Relaxed point defects in CaZnC2O6 (R-3)

Each is one defect in a periodic cell, named by the atoms that it adds and removes. Nearby atoms may have rearranged, and its site needn't be the most stable one. Unless it was free, the lattice is the bulk crystal's, which may come from another functional.

O in place of one Zn atom (C16Ca8O49Zn7, charge -2), loosely relaxed in r2SCAN:
80
Lattice="-4.8113 -8.3335 0 -9.6227 0 0 -4.8113 -2.7778 -10.6752" pbc="T T T"
O -8.494 -9.591 -9.395
O -11.495 -2.589 -9.4
C -12.084 -9.769 -9.254
C -16.826 -9.746 -9.338
O -13.366 -9.7 -9.299
O -16.101 -8.687 -9.281
O -11.356 -8.712 -9.257
O -13.846 -6.739 -9.299
C -14.42 -5.589 -9.276
O -6.081 -5.487 -9.267
O -13.686 -4.518 -9.319
O -6.713 -2.611 -9.267
O -10.893 -5.541 -8.975
O -8.944 -4.461 -8.961
O -8.969 -6.672 -8.878
C -9.61 -5.562 -8.932
Zn -14.428 -8.37 -8.116
Zn -9.651 -8.361 -8.03
Zn -12.043 -4.179 -8.007
Zn -7.193 -4.198 -7.97
O -13.137 -2.797 -7.004
O -10.209 -9.955 -6.912
O -12.795 -8.044 -6.878
O -15.514 -7.117 -6.867
O -5.483 -3.847 -6.892
C -4.797 -2.762 -6.945
O -14.997 -9.943 -6.847
C -12.077 -6.977 -6.805
C -7.163 -6.981 -6.758
O -12.628 -5.814 -6.783
C -9.639 -2.77 -6.76
O -7.947 -7.996 -6.711
O -10.793 -7.107 -6.696
O -10.41 -3.809 -6.663
O -8.359 -2.901 -6.702
O -7.631 -5.775 -6.615
Ca -11.962 -9.641 -5.338
Ca -9.596 -5.583 -5.327
Ca -4.941 -5.552 -5.34
Ca -12.038 -1.497 -5.327
O -13.2 -4.022 -4.404
O -9.11 -9.402 -4.161
C -14.432 -8.352 -4.067
O -6.089 -8.172 -4.079
O -13.645 -7.331 -4.141
O -6.595 -3.123 -4.143
O -9.128 -1.211 -4.06
C -9.6 -8.267 -3.956
O -11.407 -5.301 -3.955
C -12.006 -4.151 -4.04
O -10.901 -8.125 -3.935
C -7.265 -4.153 -3.896
O -8.881 -7.192 -3.841
O -6.655 -5.305 -3.785
O -8.566 -4.142 -3.806
O -11.305 -3.075 -3.817
Zn -11.965 -6.903 -2.799
Zn -7.186 -6.898 -2.689
Zn -9.71 -2.887 -2.669
O -12.883 -8.455 -1.684
O -13.012 -5.676 -1.695
O -5.426 -6.647 -1.551
O -10.656 -1.396 -1.604
C -7.531 -1.258 -1.572
O -7.64 -8.406 -1.469
O -6.213 -1.228 -1.547
O -10.283 -6.69 -1.354
C -9.608 -5.591 -1.354
O -8.131 -2.361 -1.429
C -2.294 -1.261 -1.363
C -4.626 -5.667 -1.301
O -8.315 -5.613 -1.345
O -10.226 -4.449 -1.332
O -5.628 -2.452 -1.042
O -3.006 -2.193 -0.919
O -4.963 -4.698 -0.567
Ca -7.092 -4.036 -0.071
Ca -4.688 -0.301 -0.087
Ca -4.902 -8.337 -0.028
Ca -2.596 -4.212 -0.016

O in place of one Zn atom (C16Ca8O49Zn7, charge -1, atomic moments summing to 0.9 μB), loosely relaxed in r2SCAN:
80
Lattice="-4.8113 -8.3335 0 -9.6227 0 0 -4.8113 -2.7778 -10.6752" pbc="T T T"
Ca -4.939 -2.797 -10.655
Ca -14.232 -11.034 -10.624
Ca -12.036 -6.91 -10.645
O -8.498 -9.593 -9.361
O -13.645 -4.555 -9.386
O -11.491 -2.58 -9.394
C -16.833 -9.736 -9.314
C -14.44 -5.578 -9.29
O -6.094 -5.415 -9.334
O -6.758 -2.538 -9.255
C -12.052 -9.674 -9.171
O -16.094 -8.686 -9.247
O -11.285 -8.649 -9.209
O -13.922 -6.753 -9.224
O -13.33 -9.533 -9.146
O -10.872 -5.495 -9.111
C -9.582 -5.542 -9.071
O -8.892 -4.454 -9.124
O -8.978 -6.672 -9.035
Zn -9.596 -8.317 -8.002
Zn -12.015 -4.18 -8.025
Zn -7.226 -4.167 -7.967
Zn -14.469 -8.315 -7.941
O -10.192 -9.971 -6.955
O -5.479 -3.863 -6.967
O -13.127 -2.83 -6.999
C -4.788 -2.778 -6.986
O -15.026 -9.952 -6.786
O -12.771 -8.021 -6.768
O -15.542 -7.034 -6.782
C -12.047 -6.957 -6.761
C -7.199 -6.927 -6.755
O -12.592 -5.789 -6.765
O -10.365 -3.84 -6.754
C -9.638 -2.769 -6.769
O -7.95 -7.97 -6.731
O -10.758 -7.084 -6.694
O -7.717 -5.741 -6.68
O -8.353 -2.865 -6.718
Ca -11.886 -9.711 -5.311
Ca -9.609 -5.552 -5.3
Ca -4.903 -5.459 -5.307
Ca -2.498 -1.473 -5.335
O -9.265 -9.405 -4.261
O -13.181 -3.947 -4.306
O -6.514 -3.274 -4.199
C -14.436 -8.363 -3.99
O -6.103 -8.295 -3.992
O -13.736 -7.28 -4.048
C -11.967 -4.111 -4.042
O -11.179 -3.077 -3.987
O -9.032 -1.18 -3.981
C -9.706 -8.272 -3.944
O -11.421 -5.284 -3.903
C -7.236 -4.262 -3.909
O -11.003 -8.13 -3.835
O -8.952 -7.229 -3.802
O -6.69 -5.442 -3.818
O -8.527 -4.174 -3.774
Zn -12.059 -6.832 -2.796
Zn -7.218 -7.016 -2.674
Zn -9.664 -2.841 -2.738
O -12.829 -8.522 -1.597
C -7.458 -1.29 -1.559
O -7.697 -8.617 -1.465
O -5.504 -6.736 -1.52
O -13.1 -5.77 -1.536
O -7.904 -2.446 -1.533
O -10.629 -1.489 -1.535
C -2.308 -1.457 -1.503
C -9.615 -5.58 -1.353
O -2.988 -2.514 -1.447
O -6.054 -1.131 -1.443
O -10.381 -6.613 -1.343
O -8.329 -5.742 -1.291
C -4.762 -5.691 -1.343
O -10.12 -4.39 -1.342
O -5.216 -4.61 -0.889
O -5.469 -2.211 -0.881
Ca -2.523 -4.236 -0.056

O in place of one C atom (C15Ca8O49Zn8, charge -2), loosely relaxed in r2SCAN:
80
Lattice="-4.8113 -8.3335 0 -9.6227 0 0 -4.8113 -2.7778 -10.6752" pbc="T T T"
Ca -12.112 -6.859 -10.654
Ca -9.645 -11.091 -10.613
Ca -16.733 -6.934 -10.617
Ca -9.547 -2.78 -10.641
O -6.864 -2.518 -9.509
C -12.116 -9.65 -9.36
O -11.327 -8.637 -9.4
O -14.09 -6.76 -9.399
O -13.397 -9.481 -9.268
C -14.48 -5.533 -9.293
O -10.839 -5.467 -9.285
O -13.64 -4.564 -9.348
O -8.814 -4.537 -9.275
C -16.834 -9.787 -9.187
O -16.117 -8.72 -9.227
O -9.006 -6.756 -9.19
C -9.57 -5.583 -9.227
O -6.129 -5.305 -9.24
O -11.47 -2.619 -9.242
O -8.497 -9.697 -9.135
Zn -9.589 -8.308 -8.003
Zn -7.218 -4.067 -7.983
Zn -14.478 -8.34 -7.906
Zn -12.065 -4.105 -7.816
O -10.623 -9.754 -7.155
O -12.689 -6.002 -7.186
C -12.087 -7.078 -6.894
O -10.126 -3.938 -6.942
C -9.571 -2.791 -6.865
O -15.069 -10.03 -6.8
O -15.536 -6.99 -6.786
C -7.199 -6.938 -6.758
O -5.706 -3.76 -6.753
O -8.286 -2.74 -6.835
O -12.795 -8.147 -6.738
O -7.907 -8.03 -6.73
O -10.801 -7.095 -6.718
O -7.794 -5.796 -6.735
O -5.203 -2.433 -6.354
O -12.648 -3.625 -6.095
Ca -14.147 -5.21 -5.468
Ca -9.679 -5.554 -5.362
Ca -12.196 -1.653 -5.422
Ca -7.104 -1.44 -5.319
O -6.091 -8.275 -3.971
O -8.454 -4.072 -3.953
C -14.429 -8.315 -3.941
O -13.723 -7.233 -3.948
O -8.896 -7.246 -3.896
O -11.482 -5.326 -3.867
O -6.59 -5.33 -3.929
C -7.163 -4.183 -3.868
O -9.02 -1.136 -3.932
O -4.295 -1.141 -3.851
C -9.635 -8.3 -3.84
O -10.921 -8.183 -3.843
O -6.455 -3.111 -3.773
C -12.023 -4.152 -3.72
O -11.294 -3.092 -3.732
O -3.666 -4.096 -3.527
Zn -7.145 -6.952 -2.771
Zn -12.079 -6.904 -2.663
Zn -9.577 -2.74 -2.726
Zn -4.806 -2.751 -2.564
O -7.752 -8.534 -1.534
O -5.534 -6.628 -1.467
O -8.303 -5.671 -1.466
C -9.587 -5.558 -1.474
O -10.127 -4.384 -1.478
O -7.959 -2.404 -1.475
C -7.227 -1.343 -1.452
O -12.591 -8.515 -1.421
O -10.339 -6.606 -1.414
C -4.811 -5.566 -1.374
O -10.73 -1.483 -1.408
O -5.944 -1.455 -1.393
C -2.39 -1.362 -1.443
O -13.148 -5.695 -1.281
O -5.357 -4.402 -1.308
O -3.142 -2.404 -1.316

O in place of one C atom (C15Ca8O49Zn8, charge -1, atomic moments summing to 0.9 μB), loosely relaxed in r2SCAN:
80
Lattice="-4.8113 -8.3335 0 -9.6227 0 0 -4.8113 -2.7778 -10.6752" pbc="T T T"
Ca -16.81 -6.945 -10.656
Ca -12.077 -6.933 -10.66
Ca -9.619 -11.084 -10.638
O -6.796 -2.56 -9.434
C -12.062 -9.691 -9.325
O -13.341 -9.509 -9.288
O -11.265 -8.682 -9.35
O -13.951 -6.721 -9.255
O -8.896 -4.509 -9.252
O -11.45 -2.58 -9.285
C -16.802 -9.745 -9.218
O -8.466 -9.643 -9.19
O -16.076 -8.682 -9.242
O -9.063 -6.736 -9.237
C -9.627 -5.572 -9.214
C -14.462 -5.536 -9.224
O -10.91 -5.472 -9.222
O -6.121 -5.394 -9.25
O -13.7 -4.499 -9.25
Zn -9.571 -8.353 -8.014
Zn -12.046 -4.165 -7.994
Zn -7.235 -4.091 -8.03
Zn -14.43 -8.321 -7.938
O -10.479 -9.853 -7.034
O -12.546 -5.912 -6.86
O -8.361 -2.79 -6.852
O -15.07 -9.959 -6.801
O -12.716 -8.126 -6.798
O -7.886 -8.018 -6.761
C -11.992 -7.061 -6.826
O -10.701 -7.141 -6.763
O -15.518 -6.985 -6.752
C -7.183 -6.927 -6.782
O -7.784 -5.788 -6.792
O -10.29 -3.873 -6.807
C -9.643 -2.762 -6.832
O -5.837 -3.843 -6.638
O -12.776 -3.355 -6.386
O -5.159 -2.604 -6.28
Ca -9.641 -5.563 -5.369
Ca -14.254 -5.332 -5.406
Ca -2.475 -1.483 -5.354
Ca -7.142 -1.486 -5.327
O -13.725 -7.242 -3.962
C -14.434 -8.319 -3.933
C -9.646 -8.314 -3.863
O -6.097 -8.254 -3.947
O -10.931 -8.198 -3.883
O -8.899 -7.264 -3.9
O -11.491 -5.322 -3.918
O -6.628 -5.34 -3.922
C -7.19 -4.184 -3.851
O -8.478 -4.068 -3.93
O -4.301 -1.154 -3.876
O -9.044 -1.146 -3.929
C -12.02 -4.148 -3.779
O -11.283 -3.095 -3.817
O -6.475 -3.118 -3.754
O -3.671 -4.059 -3.657
Zn -12.07 -6.926 -2.694
Zn -7.175 -6.947 -2.734
Zn -9.592 -2.742 -2.692
Zn -4.811 -2.758 -2.587
O -7.757 -8.532 -1.513
O -5.548 -6.625 -1.464
O -8.332 -5.67 -1.464
C -9.615 -5.546 -1.476
C -2.393 -1.361 -1.454
O -12.584 -8.526 -1.441
O -10.368 -6.592 -1.444
O -13.15 -5.7 -1.367
C -4.813 -5.569 -1.417
O -10.146 -4.367 -1.448
O -5.35 -4.4 -1.351
O -7.966 -2.415 -1.416
O -3.14 -2.409 -1.362
O -10.733 -1.475 -1.423
O -5.942 -1.476 -1.385
C -7.226 -1.358 -1.437
Ca -9.559 -8.304 -0.003

Ca in place of one O atom (C16Ca9O47Zn8, charge +2), loosely relaxed in r2SCAN:
80
Lattice="-4.8113 -8.3335 0 -9.6227 0 0 -4.8113 -2.7778 -10.6752" pbc="T T T"
C -12.19 -9.731 -9.494
O -13.461 -9.622 -9.466
O -11.416 -8.706 -9.456
O -9.007 -6.571 -9.455
O -6.79 -2.571 -9.385
C -9.619 -5.434 -9.304
O -8.932 -4.363 -9.279
O -16.276 -8.65 -9.17
O -13.858 -6.766 -9.211
C -14.404 -5.592 -9.198
O -6.069 -5.487 -9.242
O -10.897 -5.432 -9.227
O -13.66 -4.542 -9.218
O -11.628 -2.553 -9.204
C -16.97 -9.73 -9.096
O -8.655 -9.633 -8.954
Zn -14.455 -8.349 -8.063
Zn -9.033 -7.875 -8.105
Zn -7.233 -4.276 -8.122
Zn -11.95 -4.247 -7.986
Ca -10.901 -9.865 -7.4
O -10.108 -3.83 -6.859
O -8.124 -2.782 -6.876
C -9.439 -2.745 -6.855
O -14.837 -9.929 -6.755
O -12.572 -8.26 -6.79
O -10.496 -7.468 -6.812
C -11.794 -7.222 -6.786
O -15.364 -6.955 -6.792
O -7.659 -5.773 -6.802
O -5.378 -3.693 -6.835
O -7.711 -7.989 -6.672
C -7.015 -6.893 -6.75
O -12.222 -6.042 -6.675
C -4.395 -2.868 -6.564
O -12.856 -3.419 -6.403
Ca -14.298 -5.478 -5.335
Ca -9.613 -5.545 -5.314
Ca -12.012 -1.474 -5.26
Ca -7.725 -1.388 -4.811
O -6.29 -7.944 -4.055
O -8.505 -3.824 -4.082
O -13.735 -7.371 -4.002
O -6.779 -5.267 -4.035
C -7.23 -4.075 -3.988
C -9.687 -8.354 -3.87
O -10.986 -8.296 -3.881
C -14.684 -8.235 -3.887
O -9.009 -7.262 -3.902
O -11.501 -5.401 -3.888
O -6.426 -3.058 -3.936
O -4.281 -1.16 -3.875
C -12.062 -4.241 -3.788
O -11.342 -3.179 -3.835
O -3.717 -4.161 -3.702
O -9.565 -1.149 -3.737
Zn -12.067 -6.946 -2.67
Zn -7.33 -6.895 -2.683
Zn -4.827 -2.794 -2.667
Zn -9.796 -2.778 -2.566
O -5.597 -6.692 -1.536
O -10.38 -6.584 -1.459
O -8.356 -5.608 -1.524
C -4.856 -5.639 -1.467
C -9.637 -5.54 -1.503
O -5.377 -4.466 -1.456
O -10.194 -4.376 -1.459
O -8.106 -2.436 -1.485
C -7.293 -1.439 -1.465
O -12.559 -8.565 -1.448
O -7.889 -8.512 -1.441
O -3.275 -2.403 -1.381
O -6.03 -1.661 -1.378
C -2.537 -1.343 -1.398
O -13.195 -5.794 -1.334
O -1.256 -1.48 -1.311
Ca -9.827 -8.349 -0.112
Ca -11.994 -4.155 -0.133
Ca -7.229 -4.094 -0.096
Ca -14.42 -8.335 -0.037

Ca in place of one O atom (C16Ca9O47Zn8, charge -2), relaxed in r2SCAN:
80
Lattice="-4.8113 -8.3335 0 -9.6227 0 0 -4.8113 -2.7778 -10.6752" pbc="T T T"
Ca -9.473 -2.992 -10.673
O -11.848 -10.838 -10.11
C -12.238 -9.631 -9.843
O -15.44 -5.524 -9.819
O -11.373 -8.699 -9.688
O -17.956 -9.715 -9.572
C -14.207 -5.645 -9.485
C -16.687 -9.783 -9.392
O -13.46 -9.547 -9.372
O -13.478 -4.581 -9.382
O -16.02 -8.677 -9.334
O -13.689 -6.799 -9.283
O -8.768 -4.8 -9.329
O -11.291 -2.599 -9.283
C -9.558 -5.786 -9.067
O -9.049 -6.975 -9.024
O -10.824 -5.602 -8.93
Zn -6.865 -4.48 -8.222
Zn -14.465 -8.274 -8.024
Zn -12.019 -4.094 -7.96
Zn -9.28 -8.729 -7.825
Ca -11.666 -10.177 -7.701
O -15.115 -9.902 -6.865
O -15.381 -6.827 -6.915
O -12.755 -8.147 -6.825
O -7.634 -8.025 -6.801
O -13.307 -3.13 -6.782
C -7.037 -6.903 -6.703
O -12.628 -5.885 -6.705
O -10.383 -3.794 -6.695
C -12.068 -7.034 -6.636
C -9.709 -2.685 -6.631
C -4.479 -1.966 -6.52
O -7.67 -5.829 -6.418
O -10.829 -7.187 -6.347
O -8.476 -2.724 -6.302
O -5.653 -2.389 -5.941
Ca -5.032 -4.807 -5.821
Ca -9.635 -5.52 -5.297
Ca -2.474 -1.47 -5.338
Ca -12.149 -9.523 -4.862
O -6.136 -8.07 -4.064
C -14.514 -8.374 -3.961
O -13.576 -7.503 -3.994
O -8.871 -7.312 -3.96
O -11.526 -5.42 -3.876
O -6.632 -5.212 -3.864
C -12.115 -4.276 -3.869
O -3.778 -4.187 -3.887
O -11.4 -3.205 -3.881
O -9.38 -1.304 -3.93
O -8.573 -4.107 -3.764
O -4.219 -1.206 -3.781
C -9.561 -8.375 -3.749
C -7.288 -4.12 -3.703
O -10.83 -8.293 -3.545
O -6.656 -3.011 -3.522
Zn -7.188 -6.879 -2.755
Zn -4.817 -2.838 -2.695
Zn -11.99 -6.965 -2.603
Zn -9.77 -2.874 -2.626
O -7.884 -8.551 -1.742
O -5.459 -6.683 -1.603
O -10.841 -1.436 -1.632
C -2.494 -1.35 -1.63
O -13.076 -5.721 -1.502
C -4.74 -5.633 -1.522
O -12.571 -8.587 -1.418
O -10.248 -6.705 -1.36
C -9.588 -5.602 -1.406
O -8.295 -5.607 -1.431
O -10.235 -4.481 -1.407
O -5.255 -4.454 -1.39
O -3.218 -2.417 -1.446
O -8.189 -2.428 -1.348
C -7.335 -1.459 -1.326
O -6.089 -1.738 -1.123
Ca -2.533 -4.208 -0.004
Ca -7.053 -3.978 -0.035
Ca -9.672 -0.129 -0.044

Ca in place of one O atom (C16Ca9O47Zn8, charge +3, atomic moments summing to 0.6 μB), relaxed in r2SCAN:
80
Lattice="-4.8113 -8.3335 0 -9.6227 0 0 -4.8113 -2.7778 -10.6752" pbc="T T T"
C -12.215 -9.771 -9.503
O -13.49 -9.705 -9.483
O -11.473 -8.724 -9.463
O -9.054 -6.603 -9.531
C -9.664 -5.464 -9.384
O -8.984 -4.388 -9.395
O -6.766 -2.59 -9.376
O -10.936 -5.461 -9.267
O -6.078 -5.518 -9.265
O -13.856 -6.781 -9.243
C -14.414 -5.618 -9.153
O -16.351 -8.68 -9.106
O -11.735 -2.577 -9.148
C -17.051 -9.75 -8.987
O -13.703 -4.55 -9.029
O -8.732 -9.641 -8.758
Zn -7.331 -4.297 -8.287
Zn -14.422 -8.385 -8.103
Zn -9.07 -7.788 -8.071
Zn -11.895 -4.322 -7.949
Ca -10.909 -9.819 -7.414
O -15.369 -7.005 -6.861
O -7.64 -5.785 -6.931
O -10.045 -3.87 -6.886
C -9.376 -2.782 -6.872
O -8.059 -2.824 -6.924
O -12.555 -8.228 -6.786
O -10.528 -7.317 -6.812
C -11.836 -7.141 -6.788
C -7.019 -6.914 -6.818
O -14.758 -9.96 -6.737
O -12.35 -5.988 -6.698
O -7.744 -7.979 -6.638
O -5.302 -3.645 -6.604
C -4.297 -2.927 -6.467
O -12.7 -3.121 -6.438
Ca -4.915 -5.633 -5.176
Ca -9.427 -5.521 -5.242
Ca -16.592 -9.635 -5.131
Ca -7.797 -1.31 -4.786
O -7.044 -5.155 -4.184
O -6.14 -7.568 -4.1
O -8.603 -3.563 -4.101
O -13.537 -7.429 -3.979
C -7.346 -3.931 -4.031
O -4.238 -1.241 -3.995
C -9.633 -8.425 -3.903
O -10.923 -8.347 -3.877
C -14.623 -8.11 -3.872
O -8.932 -7.345 -3.88
O -11.401 -5.388 -3.89
O -6.461 -2.999 -3.917
C -12.033 -4.263 -3.844
O -3.699 -4.241 -3.831
O -11.376 -3.161 -3.838
O -9.76 -1.057 -3.746
Zn -11.949 -6.93 -2.671
Zn -4.793 -2.866 -2.726
Zn -7.358 -6.999 -2.549
Zn -9.835 -2.747 -2.545
O -8.325 -5.566 -1.592
O -5.394 -4.569 -1.581
O -5.572 -6.795 -1.508
O -10.335 -6.552 -1.454
C -4.845 -5.722 -1.494
C -9.604 -5.501 -1.517
O -7.992 -8.598 -1.444
O -12.397 -8.541 -1.381
O -10.165 -4.347 -1.442
O -3.261 -2.5 -1.429
O -8.18 -2.358 -1.398
O -6.022 -1.807 -1.352
C -7.256 -1.459 -1.419
C -2.581 -1.406 -1.4
O -13.184 -5.85 -1.339
O -1.297 -1.47 -1.297
Ca -9.975 -8.352 -0.124
Ca -11.986 -4.232 -0.131
Ca -7.198 -4.102 -0.147
Ca -9.539 -0.098 -0.014

Ca in place of one O atom (C16Ca9O47Zn8, charge +1, atomic moments summing to 0.6 μB), loosely relaxed in r2SCAN:
80
Lattice="-4.8113 -8.3335 0 -9.6227 0 0 -4.8113 -2.7778 -10.6752" pbc="T T T"
O -11.404 -8.78 -9.717
C -12.182 -9.787 -9.605
O -13.445 -9.668 -9.441
O -8.41 -9.673 -9.365
O -8.932 -6.594 -9.406
O -6.776 -2.622 -9.447
O -13.833 -6.781 -9.266
C -14.374 -5.608 -9.251
C -9.587 -5.486 -9.26
O -6.039 -5.499 -9.307
O -13.629 -4.554 -9.257
O -8.94 -4.383 -9.265
C -16.764 -9.792 -9.185
O -16.055 -8.707 -9.167
O -10.867 -5.52 -9.154
O -11.406 -2.611 -9.057
Zn -9.102 -8.087 -8.176
Zn -7.209 -4.253 -8.181
Zn -14.409 -8.339 -7.997
Zn -11.958 -4.286 -7.933
Ca -11.13 -9.722 -7.427
O -5.489 -3.592 -6.961
O -15.376 -6.929 -6.818
C -7.027 -6.847 -6.786
O -7.627 -5.701 -6.826
O -10.174 -3.866 -6.764
C -9.507 -2.777 -6.767
O -8.196 -2.819 -6.837
O -12.731 -8.191 -6.705
O -7.749 -7.914 -6.69
O -12.535 -5.944 -6.701
C -4.528 -2.736 -6.677
O -14.886 -9.959 -6.618
C -11.993 -7.095 -6.616
O -12.98 -3.257 -6.497
O -10.737 -7.268 -6.443
Ca -4.827 -5.329 -5.387
Ca -9.479 -5.587 -5.3
Ca -2.488 -1.411 -5.325
Ca -7.68 -1.493 -4.838
O -6.925 -5.351 -4.06
O -6.259 -8.034 -4.026
O -13.791 -7.192 -4.003
C -7.261 -4.121 -3.983
O -8.507 -3.76 -4.033
O -6.361 -3.192 -3.985
O -11.386 -5.331 -3.887
O -11.308 -3.095 -3.878
O -4.34 -1.234 -3.86
C -9.739 -8.426 -3.801
C -14.622 -8.158 -3.835
O -9.054 -7.342 -3.839
C -11.988 -4.191 -3.835
O -3.647 -4.142 -3.777
O -11.036 -8.375 -3.743
O -9.337 -0.988 -3.531
Zn -7.347 -6.976 -2.654
Zn -12.053 -6.906 -2.725
Zn -4.79 -2.862 -2.642
Zn -9.812 -2.718 -2.567
O -5.561 -6.751 -1.602
O -7.95 -8.585 -1.456
O -13.188 -5.775 -1.455
C -4.854 -5.678 -1.547
O -8.336 -5.601 -1.541
C -9.614 -5.502 -1.492
O -5.412 -4.522 -1.529
O -8.101 -2.366 -1.469
O -10.377 -6.531 -1.427
O -10.149 -4.326 -1.441
O -3.232 -2.487 -1.362
C -7.228 -1.427 -1.392
C -2.547 -1.395 -1.395
O -12.385 -8.527 -1.278
O -5.982 -1.754 -1.323
O -1.266 -1.463 -1.331
Ca -11.968 -4.281 -0.079
Ca -7.199 -4.051 -0.099
Ca -9.588 -0.039 -0.057
Ca -5.028 -0.024 -0.091

Ca in place of one O atom (C16Ca9O47Zn8, charge -1, atomic moments summing to 0.6 μB), loosely relaxed in r2SCAN:
80
Lattice="-4.8113 -8.3335 0 -9.6227 0 0 -4.8113 -2.7778 -10.6752" pbc="T T T"
O -11.852 -10.814 -10.137
C -12.245 -9.631 -9.827
O -15.435 -5.514 -9.792
O -11.387 -8.699 -9.614
O -18.024 -9.739 -9.459
C -16.741 -9.787 -9.353
O -13.472 -9.545 -9.392
C -14.208 -5.633 -9.435
O -8.75 -4.855 -9.375
O -16.083 -8.676 -9.316
O -13.68 -6.785 -9.255
O -13.502 -4.557 -9.287
O -11.327 -2.595 -9.299
C -9.555 -5.814 -9.067
O -9.043 -7.007 -8.971
O -10.815 -5.618 -8.949
Zn -6.895 -4.476 -8.225
Zn -14.476 -8.266 -8.051
Zn -11.996 -4.096 -7.971
Zn -9.213 -8.616 -7.772
Ca -11.696 -10.164 -7.659
O -15.107 -9.894 -6.896
O -15.371 -6.816 -6.913
O -12.741 -8.137 -6.826
O -7.603 -8.034 -6.718
C -12.023 -7.041 -6.683
C -7.021 -6.894 -6.683
O -12.564 -5.881 -6.69
O -10.387 -3.785 -6.713
O -13.24 -3 -6.738
C -9.708 -2.679 -6.654
C -4.563 -1.988 -6.69
O -10.759 -7.213 -6.487
O -7.67 -5.822 -6.447
O -8.478 -2.722 -6.311
O -5.631 -2.353 -5.939
Ca -5.002 -4.823 -5.803
Ca -9.643 -5.522 -5.305
Ca -12.01 -1.47 -5.291
Ca -12.19 -9.525 -4.824
O -6.142 -8.03 -4.066
C -14.532 -8.372 -3.966
O -13.562 -7.54 -3.981
O -8.862 -7.306 -3.982
O -9.454 -1.32 -3.97
O -11.523 -5.449 -3.875
O -6.63 -5.204 -3.888
C -12.111 -4.306 -3.87
O -3.775 -4.216 -3.892
O -11.396 -3.235 -3.886
O -4.21 -1.207 -3.861
C -9.549 -8.371 -3.791
O -8.574 -4.101 -3.771
C -7.289 -4.117 -3.715
O -10.817 -8.293 -3.57
O -6.659 -3.005 -3.524
Zn -7.189 -6.865 -2.741
Zn -4.812 -2.847 -2.722
Zn -11.973 -6.97 -2.585
Zn -9.773 -2.885 -2.614
O -7.905 -8.555 -1.763
C -2.513 -1.353 -1.652
O -5.462 -6.687 -1.584
O -10.859 -1.441 -1.642
O -13.07 -5.744 -1.464
C -4.734 -5.642 -1.499
O -3.235 -2.423 -1.483
O -12.56 -8.582 -1.422
O -10.241 -6.709 -1.355
C -9.584 -5.606 -1.4
O -8.288 -5.61 -1.423
O -10.229 -4.484 -1.396
O -5.242 -4.459 -1.377
O -8.221 -2.409 -1.307
C -7.342 -1.46 -1.316
O -6.101 -1.759 -1.126
Ca -7.061 -3.994 -0.057
Ca -9.666 -0.161 -0.062
Ca -2.536 -4.176 -0.014
Ca -4.687 -0.23 -0.02

Zn in place of one O atom (C16Ca8O47Zn9, charge +2), loosely relaxed in r2SCAN:
80
Lattice="-4.8113 -8.3335 0 -9.6227 0 0 -4.8113 -2.7778 -10.6752" pbc="T T T"
O -9.096 -6.545 -9.46
O -13.367 -9.537 -9.425
C -12.126 -9.7 -9.294
C -9.673 -5.378 -9.345
O -10.955 -5.329 -9.329
O -8.947 -4.333 -9.278
O -6.727 -2.544 -9.318
C -16.919 -9.638 -9.172
O -8.609 -9.417 -9.203
O -16.155 -8.618 -9.201
O -13.891 -6.681 -9.189
O -6.141 -5.457 -9.201
O -11.676 -2.502 -9.209
O -11.319 -8.693 -9.075
C -14.476 -5.531 -9.148
O -13.775 -4.441 -9.115
Zn -10.124 -10.045 -8.104
Zn -14.422 -8.285 -7.975
Zn -9.31 -7.673 -7.954
Zn -7.299 -4.275 -8.003
Zn -12.026 -4.203 -7.965
O -14.968 -9.933 -6.85
O -8.309 -2.862 -6.881
C -9.602 -2.763 -6.877
O -12.696 -8.084 -6.75
C -11.984 -7.017 -6.775
O -12.522 -5.855 -6.781
O -7.836 -5.886 -6.827
O -10.331 -3.827 -6.826
C -4.829 -3.016 -6.796
O -7.837 -8.099 -6.736
O -10.68 -7.111 -6.71
O -15.507 -7.011 -6.686
C -7.154 -6.984 -6.741
O -5.678 -3.945 -6.605
O -13.223 -3.145 -6.471
Ca -11.961 -1.483 -5.261
Ca -14.328 -5.579 -5.199
Ca -9.625 -5.498 -5.245
Ca -7.287 -1.477 -5.195
O -4.318 -1.197 -4.048
C -14.483 -8.357 -3.852
C -9.656 -8.355 -3.944
O -10.944 -8.243 -3.923
O -6.136 -8.227 -3.893
O -8.918 -7.3 -3.929
O -11.51 -5.407 -3.908
O -6.695 -5.37 -3.931
C -7.184 -4.182 -3.886
O -8.462 -3.993 -3.94
O -11.241 -3.196 -3.905
O -6.41 -3.153 -3.877
O -9.151 -1.209 -3.9
O -13.717 -7.327 -3.839
C -12.016 -4.221 -3.833
O -3.665 -4.086 -3.772
Zn -12.031 -6.957 -2.677
Zn -7.248 -6.961 -2.678
Zn -9.622 -2.777 -2.662
Zn -4.786 -2.801 -2.667
O -7.835 -8.557 -1.455
O -8.337 -5.655 -1.495
C -9.613 -5.515 -1.49
O -5.905 -1.582 -1.461
O -10.796 -1.495 -1.455
C -7.176 -1.416 -1.457
C -2.463 -1.381 -1.47
O -12.462 -8.548 -1.428
O -5.619 -6.64 -1.364
O -10.393 -6.537 -1.443
O -13.189 -5.756 -1.378
C -4.847 -5.6 -1.414
O -5.367 -4.425 -1.425
O -10.126 -4.331 -1.45
O -7.983 -2.417 -1.379
O -3.18 -2.449 -1.443
Ca -9.543 -0.096 -0.192
Ca -9.775 -8.285 -0.109
Ca -11.997 -4.168 -0.117
Ca -7.234 -4.19 -0.038
